Relaxed surfaces of PdO2 (Pnma)

Miller indices refer to the conventional cell with roughly a = 20.5 Å, b = 3.1 Å, c = 4.2 Å. A slab's termination, or an adsorbate's site, needn't be the most stable one. Unless it was free, the lattice is the bulk crystal's, which may come from another functional.

A (101) slab (48 O and 24 Pd atoms), relaxed in r2SCAN+rVV10:
72
Lattice="3.0523 0 0 0 20.8945 0 0 0 26.3051" pbc="T T F"
O 2.289 15.714 7.216
O 2.289 3.546 7.49
O 0.763 13.287 7.661
O 0.763 1.026 8.046
O 2.289 10.704 8.13
Pd 0.763 4.66 8.198
Pd 0.763 15.196 8.307
O 0.763 8.158 8.541
O 2.289 5.827 8.565
O 2.289 19.362 8.592
Pd 2.289 2.062 8.827
Pd 2.289 12.621 8.778
O 0.763 17.066 8.977
Pd 0.763 10.041 9.247
O 2.289 14.492 9.435
Pd 0.763 20.403 9.373
O 0.763 3.116 9.589
Pd 2.289 7.459 9.652
O 0.763 11.931 9.897
Pd 2.289 17.872 9.943
O 2.289 0.56 10.152
O 2.289 9.341 10.362
O 0.763 18.934 10.72
O 0.763 6.991 10.825
O 2.289 16.436 11.297
O 2.289 4.488 11.429
O 0.763 14.15 11.825
O 0.763 1.898 12.107
Pd 0.763 5.562 12.19
O 2.289 11.562 12.266
Pd 0.763 16.039 12.501
O 0.763 8.976 12.688
Pd 2.289 3 12.818
O 2.289 20.245 12.756
Pd 2.289 13.458 12.932
O 2.289 6.421 13.122
O 0.763 17.904 13.183
Pd 0.763 10.866 13.373
Pd 0.763 0.43 13.487
O 0.763 4.08 13.55
O 2.289 15.349 13.617
Pd 2.289 8.286 13.804
O 0.763 12.763 14.039
Pd 2.289 18.763 14.115
O 2.289 1.532 14.198
O 2.289 10.175 14.48
O 0.763 19.836 14.876
O 0.763 7.889 15.008
O 2.289 17.334 15.48
O 2.289 5.39 15.585
O 0.763 14.984 15.943
O 0.763 2.87 16.153
Pd 0.763 6.453 16.362
O 2.289 12.394 16.408
O 2.289 0.314 16.716
Pd 0.763 16.866 16.653
Pd 2.289 3.921 16.932
O 0.763 9.833 16.87
Pd 2.289 14.283 17.058
O 2.289 7.258 17.328
Pd 0.763 1.368 17.478
Pd 0.763 11.704 17.527
O 0.763 4.962 17.713
O 0.763 18.498 17.74
O 2.289 16.167 17.765
Pd 2.289 9.129 17.998
Pd 2.289 19.665 18.107
O 0.763 13.621 18.175
O 2.289 2.404 18.259
O 2.289 11.038 18.644
O 0.763 20.778 18.815
O 0.763 8.611 19.089

A (410) slab (80 O and 40 Pd atoms), relaxed in r2SCAN+rVV10:
120
Lattice="4.233 0 0 0 23.827 0 0 0 26.6071" pbc="T T F"
O 3.499 0.542 7.128
O 2.85 12.456 7.128
O 3.254 3.47 7.173
O 3.075 6.514 7.179
O 2.927 9.551 7.221
O 3.096 15.383 7.173
O 3.275 18.427 7.179
O 3.423 21.465 7.221
Pd 2.471 1.921 7.994
Pd 2.326 4.955 8.032
Pd 3.878 13.835 7.994
Pd 4.024 16.868 8.032
Pd 2.183 7.999 8.075
Pd 1.991 11.031 8.097
Pd 4.166 19.912 8.075
Pd 0.126 22.945 8.097
O 1.273 0.555 8.918
O 1.334 3.376 8.855
O 1.226 6.407 8.917
O 0.843 12.469 8.918
O 0.783 15.289 8.855
O 0.89 18.321 8.917
O 1.057 9.43 8.963
O 1.06 21.343 8.963
O 3.064 10.774 9.732
O 3.285 22.688 9.732
O 3.26 1.877 9.807
O 3.171 4.913 9.825
O 3.089 13.79 9.807
O 3.178 16.826 9.825
O 3.056 7.966 9.853
O 3.293 19.879 9.853
Pd 2.272 0.32 10.602
Pd 4.077 12.233 10.602
Pd 2.207 3.358 10.661
Pd 2.128 6.401 10.704
Pd 1.986 9.442 10.729
Pd 4.143 15.272 10.661
Pd 4.222 18.315 10.704
Pd 0.13 21.356 10.729
O 1.235 1.807 11.489
O 1.172 4.843 11.53
O 0.882 13.72 11.489
O 0.945 16.756 11.53
O 1.065 7.863 11.575
O 0.944 10.888 11.573
O 1.051 19.777 11.575
O 1.173 22.801 11.573
O 3.198 0.309 12.414
O 3.083 9.217 12.389
O 3.151 12.222 12.414
O 3.266 21.13 12.389
O 3.119 3.345 12.463
O 3.051 6.387 12.503
O 3.231 15.259 12.463
O 3.299 18.301 12.503
Pd 4.114 10.667 13.243
Pd 2.235 22.58 13.243
Pd 2.15 1.787 13.278
Pd 2.083 4.836 13.329
Pd 4.199 13.701 13.278
Pd 0.034 16.749 13.329
Pd 1.998 7.87 13.364
Pd 0.119 19.783 13.364
O 1.182 0.236 14.104
O 1.114 3.278 14.144
O 0.934 12.149 14.104
O 1.002 15.191 14.144
O 1.035 6.314 14.193
O 0.967 9.32 14.218
O 1.081 18.228 14.193
O 1.15 21.233 14.218
O 3.06 7.648 15.034
O 3.182 10.673 15.032
O 3.289 19.562 15.034
O 3.168 22.587 15.032
O 3.061 1.78 15.077
O 2.998 4.816 15.118
O 3.288 13.693 15.077
O 3.351 16.73 15.118
Pd 2.105 0.222 15.903
Pd 2.026 3.265 15.946
Pd 4.103 9.094 15.878
Pd 0.011 12.135 15.903
Pd 0.09 15.178 15.946
Pd 2.247 21.008 15.878
Pd 1.961 6.303 16.006
Pd 0.156 18.217 16.006
O 1.062 1.71 16.782
O 0.973 4.746 16.8
O 0.94 10.571 16.754
O 1.054 13.624 16.782
O 1.144 16.659 16.8
O 1.177 22.484 16.754
O 0.948 7.762 16.876
O 1.169 19.676 16.876
O 3.173 9.107 17.644
O 3.176 21.02 17.644
O 3.007 0.215 17.69
O 2.96 6.068 17.69
O 3.343 12.129 17.69
O 3.39 17.981 17.69
O 2.899 3.247 17.752
O 3.45 15.161 17.752
Pd 4.107 7.505 18.51
Pd 0.067 10.538 18.533
Pd 2.242 19.418 18.51
Pd 2.049 22.451 18.533
Pd 1.907 1.668 18.575
Pd 1.762 4.702 18.613
Pd 0.209 13.581 18.575
Pd 0.355 16.615 18.613
O 1.158 0.109 19.428
O 0.979 3.153 19.434
O 0.81 8.985 19.386
O 0.958 12.023 19.428
O 1.137 15.067 19.434
O 1.306 20.899 19.386
O 0.734 6.081 19.479
O 1.383 17.994 19.479

A (100) slab (16 O and 8 Pd atoms), relaxed in r2SCAN+rVV10 with the first 12 atoms held:
24
Lattice="3.0523 0 0 0 4.233 0 0 0 33.9263" pbc="T T F"
O 0.763 1.08 12.393
Pd 2.289 0.133 13.302
O 0.763 3.277 13.955
O 2.289 1.16 14.993
Pd 0.763 2.249 15.647
O 2.289 3.197 16.556
O 0.763 1.206 17.371
Pd 2.289 2.153 18.272
O 0.763 3.102 19.173
O 2.289 1.131 20.006
Pd 0.763 2.08 20.907
O 2.289 3.027 21.808
O 0.763 0.821 7.121
Pd 2.289 0.027 8.014
O 0.763 3.273 8.928
O 2.289 0.98 9.747
Pd 0.763 0.04 10.662
O 2.289 3.329 11.561
O 0.763 1.047 22.631
Pd 2.289 1.992 23.546
O 0.763 3.088 24.186
O 2.289 0.992 25.238
Pd 0.763 4.107 25.879
O 2.289 3.325 26.801

A (311) slab (80 O and 40 Pd atoms), relaxed in r2SCAN+rVV10:
120
Lattice="5.2187 0 0 0.137 21.7676 0 0 0 26.567" pbc="T T F"
O 1.855 0.597 7.285
O 0.683 19.616 7.445
O 3.713 14.059 7.75
O 4.664 16.843 7.661
O 2.744 11.414 7.984
O 1.123 14.886 8.027
Pd 2.067 13.257 8.248
Pd 2.547 1.994 8.382
O 2.033 8.484 8.368
Pd 1.318 10.302 8.542
Pd 1.432 21.009 8.54
O 0.393 12.103 8.574
O 1.285 5.553 8.704
Pd 0.342 18.182 8.7
Pd 0.568 7.363 8.862
O 4.885 9.167 8.885
Pd 4.653 15.312 8.872
O 0.579 2.615 9.037
Pd 5.032 4.428 9.162
O 4.115 6.229 9.154
O 3.218 3.521 9.418
O 4.988 21.676 9.412
O 3.95 18.819 9.66
O 2.137 0.607 9.793
O 2.975 15.921 9.91
O 1.223 19.567 9.918
O 0.242 16.719 10.093
O 2.096 13.061 10.205
O 1.158 10.453 10.52
Pd 0.289 12.297 10.548
O 4.669 14.062 10.476
Pd 0.475 1.338 10.589
O 0.341 7.549 10.831
Pd 4.79 20.233 10.827
Pd 4.719 9.384 10.865
O 3.863 11.196 10.871
Pd 3.822 17.345 11.047
Pd 3.893 6.469 11.138
O 4.722 4.648 11.154
O 3.061 8.302 11.16
Pd 2.911 14.481 11.302
O 3.906 1.777 11.372
Pd 3.073 3.563 11.399
O 2.225 5.402 11.424
O 1.29 2.732 11.714
O 3.116 20.864 11.772
O 2.168 17.974 12.028
O 0.413 21.638 11.979
O 4.653 18.791 12.199
O 1.239 15.098 12.266
O 3.735 15.916 12.436
O 0.274 12.263 12.538
Pd 3.836 0.514 12.909
O 4.56 9.615 12.869
Pd 3.715 11.445 12.868
O 2.889 13.238 12.865
O 3.72 6.704 13.137
Pd 2.893 8.539 13.153
O 2.056 10.358 13.153
Pd 3.003 19.409 13.158
O 2.889 3.807 13.414
Pd 2.052 5.626 13.414
O 1.225 7.461 13.43
Pd 2.079 16.523 13.409
O 2.056 0.927 13.702
Pd 1.23 2.719 13.699
O 0.385 4.55 13.698
Pd 1.109 13.651 13.658
O 4.671 1.902 14.029
O 1.347 20.016 14.131
O 3.842 20.835 14.301
O 0.429 17.141 14.368
O 2.914 17.958 14.539
O 4.668 14.294 14.588
O 1.966 15.069 14.795
O 3.655 11.433 14.853
O 2.72 8.762 15.143
Pd 1.871 10.602 15.168
O 1.039 12.388 15.195
Pd 2.171 21.451 15.265
O 1.884 5.863 15.407
Pd 1.052 7.696 15.429
O 0.223 9.517 15.413
Pd 1.26 18.587 15.52
O 1.082 2.969 15.696
Pd 0.225 4.78 15.702
O 4.604 6.616 15.736
Pd 0.292 15.699 15.74
Pd 4.655 1.867 16.019
O 3.786 3.712 16.047
Pd 4.47 12.826 15.978
O 0.275 0.102 16.091
O 2.849 1.104 16.362
O 4.839 19.214 16.474
O 3.859 16.366 16.649
O 2.106 20.011 16.657
O 2.808 13.558 16.774
O 1.132 17.113 16.907
O 1.726 10.643 17.149
O 0.094 14.256 17.155
O 0.83 7.936 17.413
Pd 5.132 9.737 17.405
O 4.365 11.55 17.53
O 0.06 4.998 17.682
Pd 4.377 6.802 17.705
Pd 0.428 20.62 17.695
O 3.66 8.612 17.863
Pd 4.74 17.751 17.867
O 4.552 2.062 17.993
Pd 3.626 3.863 18.025
Pd 3.65 14.924 18.027
O 2.912 5.681 18.199
Pd 2.397 12.17 18.185
Pd 2.877 0.907 18.319
O 3.959 21.046 18.54
O 2.2 2.751 18.583
O 1.232 0.106 18.817
O 0.417 19.089 18.906
O 4.398 16.317 19.122
O 3.09 13.568 19.282

A (001) slab (48 O and 24 Pd atoms), relaxed in r2SCAN+rVV10:
72
Lattice="3.0523 0 0 0 20.4612 0 0 0 27.0226" pbc="T T F"
O 0.763 7.271 7.272
O 2.289 9.864 7.275
O 0.763 12.521 7.293
O 2.289 14.996 7.367
Pd 2.289 6.337 8.202
Pd 0.763 9.019 8.255
Pd 2.289 11.646 8.256
Pd 0.763 14.26 8.324
O 0.763 5.265 8.803
O 2.289 8.138 9.222
O 0.763 10.765 9.227
O 2.289 2.962 9.251
O 2.289 13.337 9.28
O 0.763 0.382 9.399
O 0.763 15.939 9.386
O 2.289 18.248 9.482
Pd 0.763 3.878 10.194
Pd 2.289 1.274 10.346
Pd 0.763 19.124 10.443
Pd 2.289 16.521 10.502
O 0.763 2.186 11.286
O 2.289 4.553 11.258
O 0.763 7.109 11.302
O 2.289 9.779 11.388
O 2.289 20.03 11.394
O 0.763 12.439 11.516
O 2.289 14.816 11.51
O 0.763 17.41 11.478
Pd 2.289 6.237 12.285
Pd 0.763 8.867 12.328
Pd 2.289 11.512 12.435
Pd 0.763 14.143 12.584
O 2.289 7.979 13.287
O 0.763 5.595 13.381
O 0.763 10.583 13.359
O 2.289 2.981 13.509
O 2.289 13.212 13.513
O 0.763 15.825 13.641
O 0.763 0.352 13.664
O 2.289 18.21 13.736
Pd 0.763 3.913 14.438
Pd 2.289 1.282 14.588
Pd 2.289 16.467 14.737
Pd 0.763 19.097 14.695
O 0.763 2.208 15.507
O 2.289 4.585 15.513
O 0.763 7.18 15.544
O 2.289 9.799 15.628
O 2.289 20.009 15.634
O 0.763 12.417 15.736
O 0.763 17.339 15.721
O 2.289 14.784 15.765
Pd 2.289 6.291 16.521
Pd 0.763 8.893 16.579
Pd 2.289 11.505 16.677
Pd 0.763 14.109 16.829
O 2.289 8.018 17.54
O 0.763 5.708 17.637
O 0.763 10.612 17.624
O 2.289 3.106 17.743
O 0.763 0.534 17.795
O 2.289 13.192 17.772
O 2.289 18.369 17.8
O 0.763 15.495 18.22
Pd 0.763 4.029 18.699
Pd 2.289 1.415 18.767
Pd 2.289 16.567 18.821
Pd 0.763 19.249 18.767
O 0.763 2.291 19.729
O 2.289 4.765 19.655
O 2.289 20.095 19.747
O 0.763 17.501 19.75

A (511) slab (96 O and 48 Pd atoms), relaxed in r2SCAN+rVV10:
144
Lattice="5.2187 0 0 -1.5113 23.9144 0 0 0 28.034" pbc="T T F"
O 1.633 12.901 7.284
O 2.508 15.747 7.599
O 3.379 18.633 7.893
O -0.949 21.424 8.094
O 1.16 0.379 8.166
Pd 1.293 11.32 8.271
O 1.957 3.301 8.454
Pd 3.384 23.064 8.477
Pd 2.202 14.167 8.623
O 1.675 22.148 8.562
Pd 0.46 2.095 8.679
O 2.715 6.234 8.699
O 4.001 0.958 8.76
O 3.429 9.156 8.8
Pd 1.229 5.028 8.927
Pd 3.089 17.043 8.917
O 4.778 3.885 9.008
Pd 1.948 7.976 9.129
O 0.829 9.612 9.086
O 0.294 6.809 9.224
O -0.546 11.752 9.22
Pd -1.173 19.893 9.217
O 0.495 14.578 9.582
O 2.016 12.468 9.749
O 1.421 17.422 9.936
O 2.962 15.358 10.056
O 2.236 20.083 10.064
Pd 4.462 9.997 10.215
O 3.907 18.198 10.341
O 3.138 23.005 10.44
Pd 1.469 21.872 10.475
O -0.316 21.022 10.642
O 0.223 1.997 10.652
Pd 0.291 12.869 10.674
Pd 3.779 0.867 10.751
O 0.616 23.661 10.841
O 1.009 4.918 10.89
Pd 4.577 3.782 10.999
Pd 1.264 15.744 11.04
O 2.927 2.654 11.1
O 1.92 7.564 11.055
Pd 0.127 6.714 11.213
O 3.702 5.56 11.333
O 2.845 10.426 11.354
Pd 2.243 18.598 11.374
O 4.491 8.471 11.494
O 0.14 11.17 11.694
O 3.831 13.291 11.714
O 1.11 14.042 12.095
O -0.425 16.158 12.08
O 0.458 18.848 12.23
Pd 2.746 8.729 12.418
O 2.088 16.891 12.45
O 1.268 21.728 12.515
Pd -0.376 20.606 12.58
O 3.058 19.733 12.746
O 3.602 0.729 12.754
Pd 3.707 11.586 12.765
Pd 0.434 23.512 12.839
O -1.232 22.393 12.933
O 4.418 3.65 13.002
Pd 2.763 2.519 13.104
Pd -0.556 14.458 13.138
O 1.104 1.397 13.197
O 0.11 6.318 13.163
Pd 3.563 5.435 13.344
O 1.907 4.305 13.442
O 1.086 9.153 13.477
Pd 0.422 17.316 13.49
O 2.727 7.195 13.689
O 3.587 9.885 13.832
O 2.057 12.014 13.849
O -0.683 12.747 14.185
O 3.006 14.876 14.202
O 3.866 17.567 14.345
Pd 0.952 7.445 14.544
O 0.288 15.609 14.557
O -0.532 20.457 14.592
Pd 3.03 19.326 14.69
O 0.271 23.364 14.837
Pd 1.931 10.303 14.896
O 1.265 18.443 14.871
Pd -1.389 22.242 14.93
O 2.175 21.111 15.032
O 2.606 2.368 15.101
Pd 0.941 1.249 15.195
O 4.502 0.118 15.28
O 3.535 5.028 15.288
Pd 2.886 13.175 15.269
O 0.106 3.034 15.519
Pd 1.75 4.155 15.454
O 4.505 7.87 15.584
Pd 3.847 16.032 15.616
O 0.916 5.913 15.804
O 0.265 10.719 15.939
O 1.799 8.603 15.954
O 2.762 11.47 16.32
O 1.234 13.591 16.34
O 2.102 16.29 16.54
Pd 4.35 6.163 16.66
O 3.748 14.335 16.68
O 2.891 19.201 16.701
Pd 1.248 18.047 16.821
O 3.666 22.107 16.934
Pd 0.111 9.017 16.994
O -0.546 17.197 16.979
Pd 2.016 20.979 17.035
O 0.365 19.843 17.144
O 0.758 1.1 17.193
Pd 2.814 23.894 17.283
O 1.69 3.739 17.392
Pd 1.083 11.892 17.36
O 1.151 22.764 17.382
O 3.455 1.756 17.594
Pd -0.095 2.889 17.559
O 2.686 6.563 17.693
Pd 2.131 14.764 17.819
O 4.357 4.678 17.97
O 3.631 9.403 17.978
O -0.047 7.339 18.098
O -0.642 12.293 18.285
O 0.879 10.183 18.452
Pd 2.547 4.868 18.817
O 1.921 13.009 18.814
O 1.08 17.952 18.81
O 0.545 15.15 18.948
Pd -0.574 16.785 18.905
O 1.815 20.876 19.026
Pd 3.504 7.719 19.117
Pd 0.145 19.733 19.107
O 3.164 15.605 19.234
O 3.878 18.528 19.335
O 2.592 23.803 19.274
Pd 4.391 10.594 19.411
Pd 0.915 22.666 19.355
O 4.918 2.614 19.472
Pd 3.209 1.697 19.557
O -0.583 21.46 19.58
Pd 0.081 13.442 19.763
O 1.725 0.468 19.868
O 2.323 3.337 19.94
O 3.214 6.128 20.141
O 4.085 9.014 20.435
O -0.259 11.861 20.75

A (511) slab (96 O and 48 Pd atoms), relaxed in r2SCAN+rVV10:
144
Lattice="5.2187 0 0 -1.5113 23.9144 0 0 0 28.034" pbc="T T F"
O 1.923 12.631 7.467
O 2.624 15.648 7.654
O 3.439 18.582 7.908
O -0.942 21.405 8.094
O 1.161 0.372 8.167
O 1.937 3.313 8.431
Pd 2.077 11.065 8.432
Pd 3.388 23.041 8.478
O 2.655 6.28 8.605
O 1.677 22.133 8.57
Pd 0.45 2.08 8.67
Pd 2.32 14.093 8.735
O 4.002 0.942 8.758
O 3.238 9.441 8.759
Pd 1.197 5.024 8.889
Pd 3.133 17.005 8.947
O 4.762 3.875 8.993
O 0.792 9.683 9.005
Pd 1.84 7.98 9.057
O 0.246 6.817 9.194
Pd -1.157 19.875 9.224
O -0.652 11.835 9.314
O 0.537 14.543 9.594
O 2.029 12.441 9.924
O 1.446 17.41 9.941
O 2.986 15.352 10.114
O 2.244 20.076 10.075
Pd 4.469 10.095 10.201
O 3.918 18.195 10.362
O 3.142 22.998 10.444
Pd 1.474 21.862 10.483
O 0.221 2.001 10.646
O -0.311 21.011 10.649
Pd 3.781 0.86 10.75
Pd 0.288 12.858 10.683
O 0.62 23.655 10.844
O 0.996 4.925 10.862
Pd 4.569 3.783 10.987
O 1.879 7.609 11.016
O 2.924 2.647 11.092
Pd 1.271 15.737 11.063
Pd 0.107 6.721 11.195
O 3.686 5.56 11.316
O 4.467 8.473 11.435
O 2.847 10.434 11.361
Pd 2.248 18.593 11.385
O 0.146 11.147 11.697
O 3.838 13.305 11.743
O 1.123 14.056 12.132
O -0.417 16.161 12.096
O 0.464 18.845 12.245
Pd 2.743 8.729 12.392
O 2.092 16.891 12.468
O 1.271 21.724 12.524
Pd -0.373 20.602 12.589
O 3.603 0.729 12.753
Pd 3.709 11.587 12.776
O 3.06 19.729 12.761
Pd 0.435 23.51 12.841
O -1.23 22.39 12.939
O 4.414 3.652 12.989
Pd 2.761 2.519 13.097
O 0.103 6.321 13.138
O 1.103 1.395 13.194
Pd -0.548 14.463 13.156
Pd 3.555 5.436 13.328
O 1.902 4.304 13.432
O 1.08 9.147 13.456
Pd 0.429 17.316 13.511
O 2.717 7.194 13.662
O 3.587 9.875 13.82
O 2.056 12.015 13.836
O -0.682 12.746 14.198
O 3.006 14.886 14.214
O 3.876 17.567 14.372
Pd 0.946 7.445 14.523
O 0.294 15.614 14.578
O -0.528 20.457 14.602
Pd 3.038 19.325 14.706
O 0.271 23.367 14.84
Pd 1.922 10.298 14.878
O 1.271 18.44 14.896
Pd -1.386 22.242 14.937
O 2.179 21.109 15.045
O 2.604 2.371 15.095
Pd 0.939 1.252 15.193
O 4.501 0.118 15.281
O 3.533 5.032 15.273
Pd 2.884 13.174 15.258
Pd 1.747 4.159 15.445
O 0.104 3.037 15.51
O 4.501 7.871 15.566
Pd 3.85 16.032 15.642
O 0.91 5.916 15.789
O 1.791 8.601 15.938
O 0.251 10.706 15.902
O 2.755 11.456 16.291
O 1.228 13.614 16.337
Pd 4.345 6.168 16.649
O 2.126 16.288 16.599
O 3.746 14.327 16.673
O 2.907 19.201 16.718
Pd 1.267 18.04 16.839
O 3.669 22.114 16.942
Pd 0.103 9.025 16.971
O -0.504 17.152 17.018
Pd 2.024 20.979 17.047
O 0.755 1.107 17.19
O 0.379 19.836 17.172
Pd 2.812 23.901 17.284
O 1.685 3.75 17.385
Pd 1.086 11.904 17.351
O 1.154 22.76 17.388
O 3.451 1.763 17.59
Pd -0.099 2.899 17.551
O 2.675 6.566 17.672
Pd 2.124 14.666 17.833
O 3.607 9.41 17.92
O 4.349 4.685 17.959
O -0.072 7.351 18.093
O -0.655 12.32 18.11
O 0.837 10.219 18.44
O 2.027 12.926 18.72
Pd 2.531 4.886 18.81
O 1.129 17.944 18.84
O 0.582 15.078 19.029
Pd -0.466 16.781 18.977
O 1.831 20.886 19.041
Pd 3.46 7.756 19.087
Pd 0.177 19.737 19.145
Pd 4.273 10.668 19.299
O 3.355 15.32 19.275
O 2.591 23.82 19.276
O 3.938 18.481 19.429
Pd 0.924 22.681 19.364
O 4.916 2.629 19.464
Pd 3.205 1.72 19.556
Pd -0.703 13.696 19.602
O -0.563 21.448 19.603
O 1.725 0.474 19.867
O 2.316 3.356 19.94
O 3.154 6.18 20.126
O 3.969 9.113 20.38
O -0.549 12.131 20.567

A (301) slab (48 O and 24 Pd atoms), relaxed in r2SCAN+rVV10:
72
Lattice="3.0523 0 0 0 24.0816 0 0 0 27.9451" pbc="T T F"
O 2.289 20.332 7.159
O 0.763 18.163 8.355
Pd 0.763 20.183 8.358
O 0.763 22.162 8.469
Pd 2.289 23.233 9.148
O 0.763 0.334 9.381
O 2.289 15.837 9.607
Pd 2.289 17.864 9.619
O 0.763 4.329 9.743
O 2.289 19.85 9.654
Pd 2.289 5.638 10.024
O 0.763 6.817 10.058
O 0.763 13.528 10.814
Pd 0.763 15.546 10.876
O 0.763 17.547 10.897
O 2.289 22.236 10.858
O 2.289 2.147 11.107
Pd 0.763 3.386 11.487
O 2.289 8.784 11.542
O 2.289 11.305 11.648
O 2.289 4.652 11.811
Pd 0.763 10.076 11.782
Pd 2.289 13.219 12.093
O 0.763 20.186 12.078
Pd 0.763 22.197 12.127
O 0.763 0.077 12.178
O 2.289 15.233 12.153
Pd 2.289 1.153 12.847
O 0.763 6.579 12.915
O 0.763 2.381 13.279
Pd 2.289 7.822 13.284
O 2.289 17.884 13.322
Pd 2.289 19.887 13.349
O 0.763 13.174 13.357
O 2.289 21.89 13.397
O 0.763 9.073 13.64
O 2.289 4.32 14.305
O 0.763 15.584 14.548
O 2.289 0.219 14.588
Pd 0.763 17.587 14.596
O 0.763 19.591 14.623
Pd 0.763 5.571 14.661
O 2.289 11.012 14.667
O 2.289 6.814 15.031
Pd 0.763 12.24 15.098
O 2.289 13.316 15.767
Pd 2.289 15.278 15.818
O 0.763 22.242 15.792
Pd 0.763 0.174 15.852
O 2.289 17.288 15.867
O 0.763 8.741 16.134
Pd 2.289 3.317 16.163
O 0.763 2.088 16.297
O 0.763 4.609 16.403
Pd 2.289 10.007 16.458
O 0.763 11.246 16.838
O 2.289 19.928 17.048
O 0.763 15.238 17.087
Pd 2.289 21.928 17.069
O 2.289 23.946 17.131
O 2.289 6.576 17.887
Pd 0.763 7.755 17.921
O 2.289 9.064 18.202
O 0.763 17.624 18.291
Pd 0.763 19.61 18.326
O 0.763 21.638 18.338
O 2.289 13.059 18.564
Pd 0.763 14.241 18.797
O 2.289 15.312 19.476
Pd 2.289 17.292 19.587
O 2.289 19.311 19.59
O 0.763 17.143 20.787

A (301) slab (80 O and 40 Pd atoms), relaxed in r2SCAN+rVV10:
120
Lattice="3.0523 0 0 0 24.0816 0 0 0 35.1383" pbc="T T F"
O 2.289 20.149 7.148
O 0.763 18.026 8.417
Pd 0.763 20.044 8.353
O 0.763 22.026 8.386
Pd 2.289 23.127 9.016
O 0.763 0.237 9.193
O 0.763 4.461 9.486
O 2.289 15.739 9.737
Pd 2.289 17.767 9.688
O 2.289 19.754 9.661
Pd 2.289 5.744 9.879
O 0.763 6.918 10.055
O 2.289 2.196 10.837
O 2.289 22.207 10.771
O 0.763 13.466 10.987
Pd 0.763 15.481 11.012
O 0.763 17.484 10.976
Pd 0.763 3.444 11.211
O 2.289 4.704 11.571
O 2.289 8.74 11.649
O 2.289 11.258 11.806
Pd 0.763 10.031 11.906
O 0.763 0.096 11.993
O 0.763 20.19 12.042
Pd 0.763 22.202 12.039
Pd 2.289 13.166 12.267
O 2.289 15.186 12.297
Pd 2.289 1.214 12.6
O 0.763 2.463 12.974
O 0.763 6.541 13.039
O 2.289 17.892 13.33
Pd 2.289 19.904 13.314
O 2.289 21.91 13.317
Pd 2.289 7.794 13.402
O 0.763 13.097 13.533
O 0.763 9.041 13.756
O 2.289 0.289 14.35
O 2.289 4.322 14.439
O 0.763 15.596 14.598
Pd 0.763 17.609 14.604
O 0.763 19.618 14.592
Pd 0.763 5.578 14.801
O 2.289 10.934 14.971
O 2.289 6.827 15.168
Pd 0.763 12.207 15.303
Pd 0.763 0.302 15.621
O 0.763 2.276 15.636
O 0.763 22.37 15.63
O 2.289 13.336 15.881
Pd 2.289 15.32 15.878
O 2.289 17.329 15.882
Pd 2.289 3.392 16.231
O 0.763 8.732 16.531
O 0.763 4.655 16.579
Pd 2.289 10.017 16.797
O 2.289 0.03 16.903
O 2.289 20.096 16.947
Pd 2.289 22.106 16.911
O 0.763 11.287 17.095
O 0.763 15.35 17.146
O 2.289 2.507 17.993
O 2.289 6.57 18.043
O 0.763 17.827 18.235
Pd 0.763 19.833 18.228
O 0.763 21.843 18.191
Pd 0.763 7.841 18.341
O 2.289 9.126 18.607
O 2.289 13.203 18.559
Pd 0.763 14.465 18.907
O 0.763 0.529 19.257
Pd 0.763 2.538 19.26
O 0.763 4.521 19.257
O 2.289 15.581 19.502
Pd 2.289 17.555 19.518
O 2.289 19.569 19.508
Pd 2.289 5.651 19.835
O 0.763 11.03 19.97
O 0.763 6.923 20.167
Pd 2.289 12.28 20.337
Pd 2.289 0.248 20.534
O 2.289 2.261 20.54
O 2.289 22.321 20.546
O 0.763 13.536 20.699
O 0.763 17.568 20.789
O 2.289 8.817 21.382
O 2.289 4.761 21.605
Pd 0.763 10.063 21.736
O 0.763 20.029 21.821
Pd 0.763 22.035 21.824
O 0.763 24.047 21.808
O 2.289 11.316 22.099
O 2.289 15.394 22.164
Pd 0.763 16.643 22.538
O 0.763 2.672 22.841
Pd 0.763 4.692 22.871
O 2.289 17.762 23.145
Pd 2.289 19.737 23.099
O 2.289 21.749 23.096
Pd 2.289 7.826 23.232
O 0.763 6.599 23.333
O 0.763 9.118 23.489
O 0.763 13.153 23.567
Pd 2.289 14.414 23.928
Pd 2.289 2.376 24.126
O 2.289 0.373 24.162
O 2.289 4.391 24.151
O 0.763 15.661 24.302
O 0.763 19.732 24.367
O 2.289 10.94 25.083
Pd 0.763 12.114 25.259
Pd 0.763 0.09 25.45
O 0.763 2.118 25.401
O 0.763 22.185 25.478
O 2.289 13.396 25.652
O 2.289 17.62 25.945
Pd 0.763 18.812 26.122
O 2.289 23.913 26.722
O 2.289 19.913 26.752
Pd 2.289 21.895 26.786
O 0.763 21.79 27.99

A (100) slab (16 O and 8 Pd atoms), relaxed in r2SCAN+rVV10:
24
Lattice="3.0523 0 0 0 4.233 0 0 0 33.7028" pbc="T T F"
O 2.289 0.842 6.876
Pd 0.763 0.039 7.759
O 2.289 3.272 8.659
O 0.763 0.962 9.513
Pd 2.289 0.001 10.408
O 0.763 3.264 11.281
O 2.289 0.976 12.183
Pd 0.763 0.005 13.054
O 2.289 3.276 13.945
O 0.763 1.025 14.777
Pd 2.289 0.073 15.679
O 0.763 3.215 16.328
O 2.289 1.098 17.375
Pd 0.763 2.19 18.024
O 2.289 3.142 18.926
O 0.763 1.16 19.758
Pd 2.289 2.122 20.649
O 0.763 3.093 21.52
O 2.289 1.147 22.421
Pd 0.763 2.118 23.295
O 2.289 3.078 24.19
O 0.763 1.156 25.044
Pd 2.289 2.155 25.943
O 0.763 2.959 26.827
